Relaxed point defects in ZrSn2O6 (Cmmm)

Each is one defect in a periodic cell, named by the atoms that it adds and removes. Nearby atoms may have rearranged, and its site needn't be the most stable one. Unless it was free, the lattice is the bulk crystal's, which may come from another functional.

One O vacancy (O71Sn24Zr12, charge +1, atomic moments summing to 0.7 μB), loosely relaxed in r2SCAN:
107
Lattice="10.1908 3.3946 -3.2177 0 -6.7892 -9.6532 0 6.7892 -9.6532" pbc="T T T"
O 8.084 3.385 -19.334
Sn 3.474 -0.004 -17.657
O 6.778 1.318 -17.697
O 3.363 2.063 -17.709
Sn 6.782 3.398 -17.694
Zr 0.02 0 -16.097
O 2.126 -0.004 -16.07
O 4.746 -0.002 -16.069
Sn 6.803 0 -16.081
O 8.852 -0.019 -16.084
Sn 3.403 3.393 -16.087
O 5.461 3.384 -16.093
O 8.085 3.388 -16.089
O 8.86 6.809 -16.077
O 3.41 -2.078 -14.485
O 0.002 -1.313 -14.492
O 6.783 -1.328 -14.475
Sn 3.426 -0.003 -14.455
O 0.001 1.311 -14.491
O 6.802 1.318 -14.476
O 3.408 2.07 -14.481
O 10.183 2.075 -14.482
Sn 6.765 3.397 -14.48
O 3.409 4.713 -14.483
O 10.188 4.713 -14.482
O 6.804 5.475 -14.485
O 1.334 -3.392 -12.875
Sn 3.381 -3.394 -12.877
O 5.432 -3.405 -12.871
O 8.003 -3.401 -12.871
Zr 9.966 -3.395 -12.872
Zr 0.002 0 -12.872
O 2.112 -0.006 -12.858
O 4.737 -0.001 -12.864
Sn 6.791 0.001 -12.867
O 8.851 -0.038 -12.868
O 1.346 3.39 -12.88
Sn 3.403 3.389 -12.878
O 5.457 3.404 -12.872
O 8.082 3.402 -12.873
O 4.748 6.789 -12.896
Sn 6.807 6.793 -12.88
O 8.859 6.83 -12.869
Zr 0.004 -3.388 -11.255
O 3.418 -2.081 -11.263
O 6.779 -1.326 -11.261
Sn 3.433 -0.003 -11.256
O 6.799 1.319 -11.262
O 3.417 2.073 -11.269
O 10.187 2.077 -11.263
Zr 0.024 3.388 -11.266
Sn 6.769 3.397 -11.268
O 3.377 4.719 -11.254
O 6.774 5.479 -11.267
Sn 3.478 6.786 -11.306
O 6.751 8.117 -11.266
O 0.07 -5.486 -11.219
O 3.377 -4.722 -11.249
Sn 6.695 -3.389 -11.235
O 0.079 5.487 -11.22
O 1.343 -3.364 -9.658
Zr 0.002 0 -9.656
O 2.116 -0.004 -9.656
O 4.741 0 -9.653
Sn 6.796 0.002 -9.654
O 8.856 -0.019 -9.665
O 1.357 3.361 -9.659
Sn 3.416 3.375 -9.658
O 5.467 3.402 -9.656
O 8.089 3.407 -9.661
O 4.714 6.788 -9.653
Sn 6.81 6.794 -9.657
O 8.859 6.81 -9.672
Sn 3.39 -3.38 -9.649
O 5.441 -3.402 -9.623
O 0.075 -5.487 -8.09
Sn 3.433 -0.003 -8.052
Zr 0.03 3.388 -8.055
Sn 6.787 3.398 -8.055
O 3.363 4.72 -8.063
O 0.079 5.486 -8.091
Zr 0.014 -3.388 -8.044
O 3.403 -2.078 -8.039
O 6.806 -1.319 -8.047
Zr 10.186 0 -8.046
O 0.001 1.319 -8.046
O 6.807 1.324 -8.048
O 3.405 2.073 -8.047
O 6.78 5.475 -8.047
Zr 10.184 6.789 -8.047
O 5.442 3.407 -6.473
O 1.343 -3.392 -6.43
Zr 0.007 0 -6.436
O 2.115 0.001 -6.449
O 4.743 0 -6.449
Sn 6.799 0.004 -6.439
O 1.34 3.39 -6.429
Sn 3.388 3.39 -6.442
O 8.085 3.402 -6.413
Sn 3.433 -0.004 -4.855
Sn 6.693 3.395 -4.857
O 0.002 -1.312 -4.818
O 0.002 1.314 -4.818
O 6.783 1.33 -4.833
O 3.412 2.073 -4.834
Zr 0.021 0 -3.213
O 2.128 0.003 -3.239

One Zr vacancy (O72Sn24Zr11, charge -4), loosely relaxed in r2SCAN:
107
Lattice="10.1908 3.3946 -3.2177 0 -6.7892 -9.6532 0 6.7892 -9.6532" pbc="T T T"
O 8.058 3.393 -19.314
Sn 3.435 -0.006 -17.698
O 6.698 1.333 -17.697
O 3.418 2.073 -17.699
O 10.189 2.133 -17.697
Sn 6.761 3.384 -17.698
O 10.187 4.729 -17.697
O 2.129 -0.001 -16.092
O 4.729 0.026 -16.085
Sn 6.781 0.002 -16.094
Sn 3.383 3.393 -16.094
O 5.439 3.42 -16.089
O 8.054 3.394 -16.082
O 8.846 6.788 -16.08
Zr 0 -0.094 -16.04
O 8.719 -0.002 -15.946
O 3.495 -2.066 -14.481
O 6.688 -1.333 -14.462
Sn 3.433 -0.014 -14.475
O 6.692 1.339 -14.462
O 3.402 2.072 -14.481
O 10.19 2.088 -14.461
Sn 6.748 3.393 -14.48
O 3.401 4.714 -14.481
O 10.189 4.709 -14.479
O 6.776 5.465 -14.479
Sn 3.408 -3.397 -12.878
O 5.458 -3.397 -12.871
O 8.065 -3.395 -12.868
Zr 0.001 -0.092 -12.92
O 2.132 0 -12.863
O 4.742 0.025 -12.861
Sn 6.806 0.001 -12.884
O 8.833 0 -12.876
O 1.346 3.392 -12.864
Sn 3.382 3.392 -12.868
O 5.436 3.394 -12.875
O 8.059 3.393 -12.872
O 4.743 6.762 -12.886
Sn 6.807 6.788 -12.858
O 8.834 6.787 -12.863
O 1.47 -3.393 -12.73
Zr 0.001 -3.396 -11.492
Sn 6.746 -3.396 -11.26
O 6.774 -1.32 -11.263
Sn 3.443 -0.004 -11.259
O 6.773 1.322 -11.264
O 3.419 2.071 -11.261
Sn 6.75 3.396 -11.266
O 3.418 4.712 -11.261
O 0 5.469 -11.261
O 6.689 5.452 -11.28
Sn 3.446 6.788 -11.265
O 6.691 8.124 -11.28
O 0.001 -5.483 -11.242
O 3.5 -4.732 -11.245
O 3.504 -2.059 -11.244
Zr 0 3.393 -11.183
O 8.722 6.787 -9.795
O 1.358 -3.395 -9.661
Sn 3.385 -3.395 -9.667
Zr 0.001 -0.001 -9.653
O 2.133 -0.001 -9.653
Sn 6.81 0 -9.657
O 8.846 0.001 -9.661
O 5.45 3.367 -9.664
O 8.06 3.392 -9.662
Zr 0.001 6.788 -9.654
O 2.128 6.787 -9.656
O 4.733 6.789 -9.654
O 5.449 -3.37 -9.639
O 4.756 -0.001 -9.649
O 1.359 3.392 -9.648
Sn 3.385 3.391 -9.64
Sn 6.783 6.79 -9.646
Zr 0.001 -3.397 -8.123
O 0.001 1.305 -8.065
O 3.5 2.053 -8.062
O 3.504 4.726 -8.062
O 0.001 5.481 -8.064
O 0.002 -5.473 -8.044
O 3.415 -2.073 -8.046
O 0.003 -1.319 -8.048
O 6.791 -1.322 -8.043
Sn 3.443 -0.001 -8.045
O 6.791 1.32 -8.044
Sn 6.759 3.406 -8.05
O 6.698 5.459 -8.044
Zr 0.004 3.393 -7.815
O 1.472 3.393 -6.577
O 1.346 -3.396 -6.443
O 2.138 -0.003 -6.442
O 4.753 -0.028 -6.436
Sn 6.808 -0.001 -6.431
Zr 0.001 0.088 -6.391
Sn 3.411 3.391 -6.43
O 5.463 3.366 -6.439
O 8.062 3.394 -6.432
Zr 0 -3.395 -4.827
O 0.002 -1.335 -4.827
Sn 3.431 0.008 -4.827
O 0.004 1.255 -4.828
O 6.774 1.319 -4.825
O 3.494 2.059 -4.827
Sn 6.757 3.398 -4.826
Zr 0.001 0.09 -3.263
O 2.134 -0.002 -3.211

One Zr vacancy (O72Sn24Zr11, charge -3, atomic moments summing to 0.8 μB), loosely relaxed in r2SCAN:
107
Lattice="10.1908 3.3946 -3.2177 0 -6.7892 -9.6532 0 6.7892 -9.6532" pbc="T T T"
Zr 10.185 3.311 -19.258
O 8.057 3.391 -19.307
Sn 3.41 -0.002 -17.697
O 6.704 1.328 -17.698
O 3.411 2.073 -17.7
O 10.187 2.133 -17.694
Sn 6.754 3.389 -17.696
O 10.188 4.726 -17.696
O 2.12 -0.004 -16.086
O 4.71 0.018 -16.087
Sn 6.746 0.001 -16.099
Zr 10.186 3.313 -16.133
Sn 3.383 3.393 -16.092
O 5.439 3.41 -16.087
O 8.052 3.391 -16.084
O 8.847 6.787 -16.08
O 8.716 0 -15.953
Zr 10.189 -0.001 -14.669
O 3.486 -2.069 -14.48
O 6.715 -1.329 -14.472
Sn 3.42 -0.009 -14.47
O 6.711 1.332 -14.471
O 3.401 2.072 -14.479
O 10.188 2.078 -14.464
Zr 0 3.392 -14.48
Sn 6.752 3.397 -14.479
O 3.405 4.714 -14.481
O 10.188 4.712 -14.474
O 6.777 5.468 -14.478
Sn 3.441 -3.397 -12.882
O 5.478 -3.397 -12.873
O 8.071 -3.394 -12.866
O 2.128 -0.004 -12.858
O 4.741 0.017 -12.865
Sn 6.805 0.001 -12.879
O 8.836 -0.001 -12.885
O 1.346 3.392 -12.863
Sn 3.384 3.392 -12.869
O 5.439 3.393 -12.875
O 8.06 3.394 -12.871
O 4.746 6.771 -12.88
Sn 6.808 6.789 -12.862
O 8.839 6.788 -12.855
O 1.472 -3.392 -12.735
O 0 -5.478 -11.251
O 3.477 -4.727 -11.254
Sn 6.758 -3.392 -11.256
O 3.482 -2.066 -11.254
O 6.776 -1.319 -11.263
Sn 3.44 0 -11.258
O 6.774 1.32 -11.264
O 3.418 2.072 -11.261
Sn 6.751 3.392 -11.266
O 3.416 4.711 -11.261
O 0 5.472 -11.261
O 6.711 5.458 -11.271
Sn 3.435 6.784 -11.269
O 6.716 8.119 -11.27
Zr 0.001 3.394 -11.196
O 8.721 6.785 -9.788
O 1.353 -3.395 -9.67
Sn 3.384 -3.396 -9.663
Zr 0 -0.001 -9.655
O 2.131 -0.001 -9.653
O 4.753 -0.001 -9.65
Sn 6.808 0 -9.655
O 8.846 -0.001 -9.662
O 5.451 3.376 -9.659
O 8.064 3.396 -9.666
Zr 0 6.788 -9.652
O 2.12 6.787 -9.66
O 4.714 6.789 -9.651
O 5.447 -3.379 -9.646
O 1.355 3.393 -9.639
Sn 3.387 3.391 -9.646
Sn 6.751 6.789 -9.643
Zr 0 -3.397 -8.11
O 0.004 1.311 -8.059
O 3.48 2.06 -8.053
Sn 6.772 3.401 -8.055
O 3.476 4.721 -8.053
O 0.002 5.473 -8.058
O 0.002 -5.472 -8.047
O 3.415 -2.076 -8.046
O 0.004 -1.317 -8.049
O 6.786 -1.321 -8.044
Sn 3.441 -0.005 -8.045
O 6.791 1.321 -8.045
O 6.706 5.462 -8.045
Zr 0.003 3.392 -7.856
O 1.475 3.392 -6.57
O 1.345 -3.396 -6.444
O 2.14 0.001 -6.441
O 4.753 -0.018 -6.438
Sn 6.809 0 -6.433
Zr 0.006 0.079 -6.384
Sn 3.445 3.391 -6.425
O 5.482 3.374 -6.439
O 8.072 3.397 -6.438
O 0.003 -1.34 -4.829
Sn 3.437 0.003 -4.829
O 0.006 1.264 -4.83
O 6.782 1.319 -4.825
O 3.488 2.064 -4.827
Sn 6.781 3.394 -4.829
Zr 0.007 0.08 -3.273
O 2.136 0.001 -3.217

One Sn vacancy (O72Sn23Zr12, charge -4), loosely relaxed in r2SCAN:
107
Lattice="10.1908 3.3946 -3.2177 0 -6.7892 -9.6532 0 6.7892 -9.6532" pbc="T T T"
O 8.081 3.421 -19.309
Zr 10.115 0.006 -17.7
O 6.865 1.327 -17.702
O 10.08 2.059 -17.671
O 3.35 2.169 -17.702
Sn 6.79 3.382 -17.711
O 10.092 4.733 -17.67
Zr 0.091 -0.003 -16.097
Sn 6.737 0 -16.096
O 8.811 0 -16.078
Sn 3.417 3.348 -16.116
O 5.489 3.417 -16.091
O 8.093 3.418 -16.081
O 8.826 6.789 -16.092
O 4.802 0.007 -15.982
O 1.961 0 -15.807
Sn 3.475 -0.004 -14.552
O 3.409 -2.097 -14.453
O 10.089 -2.059 -14.511
O 6.859 -1.327 -14.454
Zr 10.151 -0.008 -14.489
O 6.864 1.338 -14.452
O 3.42 2.095 -14.455
O 10.172 2.081 -14.487
Sn 6.785 3.394 -14.487
O 3.415 4.709 -14.499
O 10.174 4.708 -14.487
O 6.798 5.469 -14.481
Zr 10.179 6.796 -14.48
O 10.089 8.843 -14.514
O 1.308 -3.396 -12.881
Sn 3.388 -3.397 -12.874
O 5.46 -3.395 -12.872
O 8.083 -3.395 -12.881
Zr 0.034 -0.002 -12.893
O 2.122 0.004 -12.858
O 4.75 0.004 -12.86
Sn 6.8 0.003 -12.875
O 1.329 3.392 -12.879
Sn 3.402 3.392 -12.874
O 5.473 3.393 -12.879
O 8.097 3.393 -12.87
O 4.746 6.787 -12.888
Sn 6.795 6.79 -12.869
O 8.852 6.765 -12.875
O 8.855 0.024 -12.835
O 3.405 -4.697 -11.293
Sn 6.797 -3.394 -11.272
O 3.401 -2.077 -11.251
O 10.174 -2.062 -11.265
O 6.793 -1.31 -11.266
Sn 3.435 -0.002 -11.275
O 6.789 1.328 -11.265
Sn 6.775 3.399 -11.268
O 3.416 4.688 -11.294
O 6.855 5.448 -11.297
O 6.859 8.119 -11.295
O 10.164 8.85 -11.267
O 3.412 2.078 -11.245
Sn 3.477 6.785 -11.19
O 1.965 6.78 -9.934
O 4.813 6.783 -9.768
O 1.32 -3.365 -9.697
O 5.48 -3.371 -9.672
Zr 0.014 -0.002 -9.663
O 2.106 0.002 -9.675
O 4.746 0.002 -9.667
Sn 6.795 0.003 -9.66
O 8.846 0.024 -9.676
O 1.318 3.366 -9.683
O 5.481 3.372 -9.664
O 8.09 3.37 -9.659
Zr 0.097 6.788 -9.653
Sn 6.75 6.788 -9.657
O 8.83 6.765 -9.688
Sn 3.413 -3.438 -9.636
Sn 3.405 3.444 -9.627
Zr 0.06 -3.412 -8.053
O 3.396 -2.015 -8.047
O 0.019 -1.314 -8.047
O 6.783 -1.312 -8.047
Sn 3.426 -0.001 -8.047
Zr 10.169 -0.009 -8.049
O 0.01 1.31 -8.047
O 6.782 1.322 -8.049
O 3.398 2.015 -8.045
O 10.176 2.078 -8.043
Zr 0.02 3.409 -8.04
Sn 6.762 3.413 -8.041
O 3.362 4.621 -8.04
O 10.161 4.706 -8.043
O 6.866 5.457 -8.05
Sn 3.395 3.439 -6.457
O 8.086 3.37 -6.452
O 1.324 -3.366 -6.399
Zr 0.005 -0.001 -6.431
O 2.101 -0.001 -6.418
O 4.739 -0.001 -6.423
Sn 6.781 0.002 -6.436
O 1.3 3.367 -6.399
O 5.477 3.371 -6.419
Sn 3.424 -0.002 -4.815
O 6.794 1.316 -4.83
O 3.401 2.075 -4.846
Sn 6.791 3.401 -4.821
Zr 0.028 0 -3.201
O 2.118 -0.005 -3.232

One Sn vacancy (O72Sn23Zr12, charge -3, atomic moments summing to 0.8 μB), loosely relaxed in r2SCAN:
107
Lattice="10.1908 3.3946 -3.2177 0 -6.7892 -9.6532 0 6.7892 -9.6532" pbc="T T T"
O 8.08 3.417 -19.309
Zr 10.144 0.008 -17.699
O 6.851 1.327 -17.701
O 3.352 2.141 -17.703
O 10.089 2.059 -17.672
Sn 6.796 3.39 -17.711
O 10.096 4.732 -17.671
Zr 0.09 -0.003 -16.098
Sn 6.764 0.001 -16.096
O 8.828 -0.003 -16.082
Sn 3.417 3.364 -16.103
O 5.482 3.408 -16.099
O 8.088 3.415 -16.078
O 8.832 6.789 -16.092
O 4.792 0.008 -16.016
O 1.97 0.002 -15.823
O 3.423 -2.094 -14.463
O 10.096 -2.06 -14.509
O 6.834 -1.324 -14.466
Sn 3.457 -0.005 -14.542
Zr 10.165 -0.01 -14.486
O 6.842 1.336 -14.463
O 3.432 2.091 -14.463
O 10.175 2.079 -14.483
Sn 6.779 3.397 -14.487
O 3.416 4.71 -14.493
O 10.178 4.71 -14.483
O 6.79 5.472 -14.48
Zr 10.18 6.798 -14.48
O 10.094 8.845 -14.511
O 1.325 -3.395 -12.878
Sn 3.399 -3.397 -12.875
O 5.463 -3.396 -12.872
O 8.079 -3.393 -12.882
Zr 0.029 -0.001 -12.891
O 2.12 0.003 -12.858
O 4.744 0.003 -12.87
Sn 6.794 0.002 -12.877
O 1.335 3.393 -12.877
Sn 3.404 3.392 -12.874
O 5.471 3.394 -12.878
O 8.09 3.396 -12.87
O 4.741 6.788 -12.878
Sn 6.791 6.792 -12.867
O 8.848 6.765 -12.873
O 8.851 0.022 -12.847
O 3.419 -4.701 -11.285
Sn 6.796 -3.391 -11.27
O 3.405 -2.076 -11.257
O 10.169 -2.062 -11.264
O 6.788 -1.308 -11.266
Sn 3.433 -0.002 -11.276
O 6.784 1.326 -11.266
O 3.413 2.076 -11.252
Sn 6.771 3.397 -11.267
O 3.429 4.693 -11.284
O 6.828 5.454 -11.283
O 6.836 8.117 -11.283
O 10.161 8.851 -11.266
Sn 3.455 6.785 -11.204
O 1.972 6.783 -9.92
O 1.333 -3.38 -9.68
O 5.475 -3.381 -9.664
Zr 0.011 -0.001 -9.66
O 2.109 0 -9.67
O 4.741 0 -9.664
Sn 6.792 0.003 -9.658
O 8.845 0.024 -9.67
O 1.329 3.378 -9.675
O 5.476 3.379 -9.658
O 8.088 3.377 -9.661
Zr 0.091 6.788 -9.65
O 4.796 6.787 -9.731
Sn 6.773 6.792 -9.655
O 8.84 6.766 -9.678
Sn 3.415 -3.422 -9.649
Sn 3.407 3.423 -9.639
Zr 0.037 -3.412 -8.051
O 6.85 5.462 -8.051
O 3.396 -2.036 -8.046
O 0.016 -1.316 -8.047
O 6.782 -1.311 -8.046
Sn 3.424 -0.004 -8.047
Zr 10.175 -0.01 -8.049
O 0.01 1.313 -8.047
O 6.783 1.322 -8.05
O 3.398 2.028 -8.045
O 10.177 2.077 -8.046
Zr 0.013 3.409 -8.043
Sn 6.77 3.407 -8.043
O 3.359 4.64 -8.044
O 10.17 4.707 -8.046
O 8.084 3.377 -6.451
O 1.334 -3.382 -6.413
Zr 0.007 0 -6.434
O 2.106 -0.004 -6.424
O 4.736 -0.002 -6.428
Sn 6.783 0.003 -6.438
O 1.319 3.379 -6.413
Sn 3.403 3.422 -6.449
O 5.475 3.379 -6.427
Sn 3.425 -0.002 -4.815
O 6.788 1.316 -4.83
O 3.405 2.073 -4.841
Sn 6.789 3.398 -4.823
Zr 0.024 0.001 -3.202
O 2.116 -0.005 -3.234

One interstitial O atom (O73Sn24Zr12, charge -2), loosely relaxed in r2SCAN:
109
Lattice="10.1908 3.3946 -3.2177 0 -6.7892 -9.6532 0 6.7892 -9.6532" pbc="T T T"
O 8.073 3.354 -19.309
Sn 3.37 -0.019 -17.693
O 6.781 1.294 -17.689
O 3.421 2.052 -17.685
Sn 6.782 3.367 -17.687
O 10.184 4.712 -17.748
O 10.184 2.065 -17.639
O 0.21 1.308 -17.528
Zr 0.028 -0.108 -16.093
O 4.736 -0.015 -16.106
Sn 6.773 -0.026 -16.084
O 8.816 -0.014 -16.052
Sn 3.38 3.376 -16.091
O 5.455 3.36 -16.087
O 8.082 3.384 -16.07
O 8.839 6.777 -16.092
O 2.144 -0.088 -16.037
O 3.415 -2.1 -14.467
O 6.744 -1.354 -14.489
Sn 3.501 -0.02 -14.457
O 6.79 1.281 -14.463
O 3.419 2.062 -14.483
Sn 6.748 3.377 -14.474
O 3.408 4.694 -14.483
O 6.735 5.454 -14.484
Zr 10.159 6.782 -14.456
Zr 0.006 -3.4 -14.41
Zr 10.101 0.013 -14.391
O 10.142 4.684 -14.407
O 10.141 8.881 -14.402
O 8.015 -3.563 -12.867
Sn 3.371 -3.412 -12.854
O 5.431 -3.422 -12.861
Zr 10.064 -3.1 -12.864
O 8.978 -1.099 -12.86
Sn 6.974 -0.058 -12.861
O 4.809 -0.027 -12.851
Zr 0.041 0.102 -12.856
O 2.166 0.066 -12.894
O 9.097 1.157 -12.865
Zr 10.101 3.095 -12.87
O 1.32 3.38 -12.868
Sn 3.379 3.374 -12.868
O 5.432 3.369 -12.866
O 8.025 3.531 -12.866
Sn 6.766 6.759 -12.859
O 8.806 6.779 -12.865
O 1.333 -3.41 -12.845
O 4.719 6.767 -12.848
O 0.194 -5.483 -11.418
O 0.254 -1.314 -11.445
O 3.426 -4.738 -11.254
O 3.431 -2.096 -11.252
Sn 3.437 -0.023 -11.265
Zr 10.102 0.015 -11.337
O 6.794 1.284 -11.263
O 3.403 2.06 -11.254
Sn 6.741 3.375 -11.261
O 3.394 4.692 -11.252
O 10.141 4.683 -11.327
Zr 10.153 6.784 -11.27
O 10.143 8.883 -11.325
Sn 6.735 -3.436 -11.25
O 6.752 -1.355 -11.236
O 6.74 5.45 -11.24
Sn 3.38 6.77 -11.24
O 6.739 8.072 -11.239
O 2.094 -0.053 -9.665
O 8.816 -0.012 -9.677
O 8.066 3.381 -9.66
O 1.367 -3.434 -9.648
Sn 3.395 -3.418 -9.644
O 5.452 -3.421 -9.63
O 4.719 -0.001 -9.637
Sn 6.763 -0.025 -9.645
O 1.326 3.383 -9.646
Sn 3.378 3.373 -9.647
O 5.444 3.358 -9.645
O 2.065 6.813 -9.645
O 4.704 6.754 -9.632
Sn 6.768 6.76 -9.639
O 8.835 6.769 -9.635
O 10.179 2.066 -8.089
O 3.421 -2.093 -8.036
O 6.783 -1.347 -8.042
Sn 3.373 -0.021 -8.048
O 6.779 1.296 -8.042
O 3.387 2.06 -8.041
Sn 6.767 3.367 -8.042
O 3.39 4.691 -8.04
O 10.177 4.711 -7.979
O 6.779 5.439 -8.036
O 0.259 -1.306 -7.854
O 4.725 -0.024 -6.454
O 1.336 -3.405 -6.447
Sn 6.782 -0.027 -6.436
Zr 0.011 0.104 -6.437
O 2.131 0.073 -6.397
O 1.316 3.381 -6.426
Sn 3.376 3.376 -6.428
O 5.437 3.37 -6.445
O 8.059 3.353 -6.42
Zr 0.008 -3.399 -4.886
Sn 3.447 -0.017 -4.821
O 6.726 1.283 -4.83
O 3.41 2.061 -4.813
Sn 6.725 3.354 -4.824
Zr 0.011 -0.109 -3.197
O 2.128 -0.087 -3.234

One interstitial O atom (O73Sn24Zr12, charge -1, atomic moments summing to 0.9 μB), loosely relaxed in r2SCAN:
109
Lattice="10.1908 3.3946 -3.2177 0 -6.7892 -9.6532 0 6.7892 -9.6532" pbc="T T T"
O 8.073 3.366 -19.31
Sn 3.4 -0.023 -17.694
O 6.787 1.299 -17.692
O 3.409 2.051 -17.69
Sn 6.771 3.373 -17.69
O 10.187 4.708 -17.743
O 0.157 1.288 -17.582
O 10.186 2.062 -17.646
Zr 0.015 -0.092 -16.086
O 2.129 -0.073 -16.06
O 4.727 -0.013 -16.101
Sn 6.769 -0.021 -16.088
O 8.821 -0.016 -16.055
Sn 3.382 3.377 -16.092
O 5.452 3.37 -16.088
O 8.078 3.384 -16.072
O 8.849 6.769 -16.088
O 3.405 -2.097 -14.466
O 6.718 -1.342 -14.49
Sn 3.461 -0.018 -14.468
O 6.756 1.29 -14.474
O 3.407 2.062 -14.484
Sn 6.748 3.378 -14.476
O 3.403 4.694 -14.482
O 6.763 5.454 -14.476
Zr 10.176 6.768 -14.458
Zr 0.006 -3.402 -14.429
Zr 10.125 -0.001 -14.428
O 10.167 4.68 -14.408
O 10.169 8.86 -14.416
O 8.054 -3.454 -12.866
Sn 3.378 -3.412 -12.854
O 5.441 -3.425 -12.863
Zr 10.153 -3.239 -12.865
O 8.885 -0.96 -12.863
O 2.138 0.049 -12.886
O 4.756 -0.02 -12.856
Sn 6.845 -0.034 -12.864
Zr 0.022 0.081 -12.865
O 8.998 1.021 -12.864
Zr 10.153 3.175 -12.866
O 1.326 3.377 -12.871
Sn 3.387 3.374 -12.869
O 5.443 3.378 -12.866
O 8.056 3.447 -12.867
O 4.733 6.771 -12.857
Sn 6.782 6.766 -12.86
O 8.828 6.774 -12.864
O 1.329 -3.412 -12.84
O 0.153 -5.501 -11.365
O 0.2 -1.31 -11.397
O 3.415 -4.738 -11.253
Sn 6.74 -3.421 -11.253
O 3.414 -2.094 -11.251
Sn 3.421 -0.02 -11.26
Zr 10.124 0 -11.299
O 6.76 1.291 -11.255
O 3.401 2.06 -11.255
Sn 6.748 3.377 -11.259
O 3.403 4.691 -11.255
O 10.167 4.681 -11.322
Sn 3.41 6.766 -11.251
Zr 10.174 6.769 -11.268
O 10.171 8.862 -11.313
O 6.722 -1.342 -11.237
O 6.767 5.451 -11.248
O 6.772 8.085 -11.249
O 2.099 -0.035 -9.652
O 8.818 -0.016 -9.673
O 8.075 3.382 -9.658
O 1.344 -3.43 -9.646
Sn 3.391 -3.417 -9.644
O 5.45 -3.422 -9.636
O 4.713 -0.002 -9.636
Sn 6.76 -0.02 -9.64
O 1.339 3.379 -9.646
Sn 3.392 3.374 -9.646
O 5.452 3.367 -9.644
O 2.096 6.783 -9.649
O 4.724 6.761 -9.642
Sn 6.784 6.767 -9.643
O 8.847 6.766 -9.637
O 10.184 2.063 -8.082
O 3.409 -2.091 -8.038
O 6.784 -1.341 -8.037
Sn 3.396 -0.018 -8.036
O 6.787 1.3 -8.037
O 3.393 2.059 -8.037
Sn 6.77 3.372 -8.04
O 3.399 4.691 -8.038
O 10.187 4.706 -7.984
O 6.783 5.445 -8.038
O 0.203 -1.308 -7.897
O 1.329 -3.411 -6.452
O 4.735 -0.019 -6.44
Sn 6.79 -0.021 -6.429
Zr 0.011 0.082 -6.43
O 2.127 0.051 -6.404
O 1.326 3.376 -6.422
Sn 3.388 3.375 -6.426
O 5.446 3.368 -6.439
O 8.07 3.366 -6.419
Zr 0.004 -3.402 -4.866
Sn 3.444 -0.018 -4.82
O 6.767 1.296 -4.821
O 3.405 2.061 -4.81
Sn 6.738 3.368 -4.822
Zr 0.011 -0.093 -3.204
O 2.128 -0.072 -3.225

One interstitial Zr atom (O72Sn24Zr13, charge +4), loosely relaxed in r2SCAN:
109
Lattice="10.1908 3.3946 -3.2177 0 -6.7892 -9.6532 0 6.7892 -9.6532" pbc="T T T"
O 8.073 3.375 -19.304
O 6.717 1.402 -17.754
Sn 3.456 -0.004 -17.673
O 3.535 2.053 -17.672
Sn 6.72 3.493 -17.745
O 10.163 4.594 -17.681
Zr 10.043 3.134 -16.176
O 8.854 6.827 -16.169
Zr 0.049 -0.083 -16.119
O 2.125 0.047 -16.072
O 4.736 -0.04 -16.056
Sn 6.777 0.078 -16.119
O 8.847 0.099 -16.095
Sn 3.425 3.408 -16.104
O 8.04 3.397 -16.128
O 5.454 3.536 -16.114
O 0.026 -1.434 -14.558
O 10.164 -2.158 -14.481
O 6.904 -1.226 -14.484
O 6.778 1.428 -14.542
Sn 6.76 3.485 -14.511
O 10.154 4.613 -14.488
O 3.292 4.727 -14.506
O 6.938 5.536 -14.494
Zr 9.906 6.814 -14.467
O 3.333 -2.077 -14.432
Sn 3.413 0.02 -14.441
O 3.49 2.104 -14.449
Zr 0.132 3.256 -14.448
Sn 6.926 0.174 -12.957
O 1.298 -3.559 -12.929
Sn 3.32 -3.524 -12.917
O 8.088 -3.419 -12.892
O 4.836 -0.032 -12.918
O 2.04 0.082 -12.858
O 8.915 0.069 -12.854
O 8.062 3.351 -12.888
Sn 3.5 3.512 -12.9
O 5.513 3.531 -12.885
O 4.726 6.712 -12.907
Sn 6.758 6.804 -12.863
Zr 10.074 3.145 -12.794
O 8.837 6.811 -12.784
O 5.401 -3.071 -12.741
O 1.42 3.054 -12.673
O 3.502 -4.772 -11.276
Zr 0.014 -3.506 -11.299
Sn 6.877 -3.45 -11.278
O 3.108 -2.245 -11.271
O 10.109 -2.167 -11.268
O 0.053 -1.407 -11.267
O 6.793 -1.242 -11.264
Zr 4.685 -1.109 -11.251
Sn 1.982 1.324 -11.272
O 6.816 1.36 -11.253
O 3.726 2.187 -11.261
O 10.154 4.593 -11.286
O 3.359 4.748 -11.258
O 0.083 5.384 -11.254
O 6.807 5.497 -11.267
Sn 3.447 6.777 -11.265
O 6.694 8.119 -11.266
Sn 6.788 3.45 -11.24
O 1.413 3.054 -9.851
O 5.389 -3.064 -9.811
O 2.054 0.082 -9.685
Zr 0.059 6.726 -9.652
Sn 6.8 6.803 -9.663
O 8.873 6.765 -9.748
O 1.322 -3.579 -9.65
Sn 3.334 -3.541 -9.63
O 4.849 -0.026 -9.597
O 8.954 -0.032 -9.595
Sn 6.964 0.16 -9.566
O 8.108 3.344 -9.644
Sn 3.505 3.505 -9.618
O 5.522 3.521 -9.612
O 4.744 6.72 -9.638
O 2.137 6.848 -9.635
O 3.321 -2.084 -8.108
Sn 3.415 0.02 -8.087
O 3.474 2.103 -8.07
O 0.114 5.371 -8.081
Zr 10.115 6.662 -8.085
Zr 0.054 -3.517 -8.024
O 0.052 -1.436 -7.985
O 6.852 -1.244 -8.047
O 6.79 1.413 -7.988
Zr 0.102 3.26 -8.046
Sn 6.824 3.477 -8.008
O 10.119 4.616 -8.039
O 3.287 4.73 -8.019
O 6.895 5.536 -8.038
O 2.119 0.041 -6.469
O 4.721 -0.048 -6.458
O 1.393 -3.545 -6.441
Zr 0.03 -0.087 -6.404
Sn 6.753 0.068 -6.428
O 1.36 3.26 -6.409
Sn 3.418 3.409 -6.424
O 8.102 3.389 -6.396
O 5.469 3.519 -6.421
Sn 3.412 -0.003 -4.854
O 3.533 2.053 -4.86
O 0.141 -1.43 -4.796
O 6.768 1.384 -4.792
Sn 6.758 3.498 -4.815
Zr 0.018 -0.079 -3.224
O 2.123 0.05 -3.226
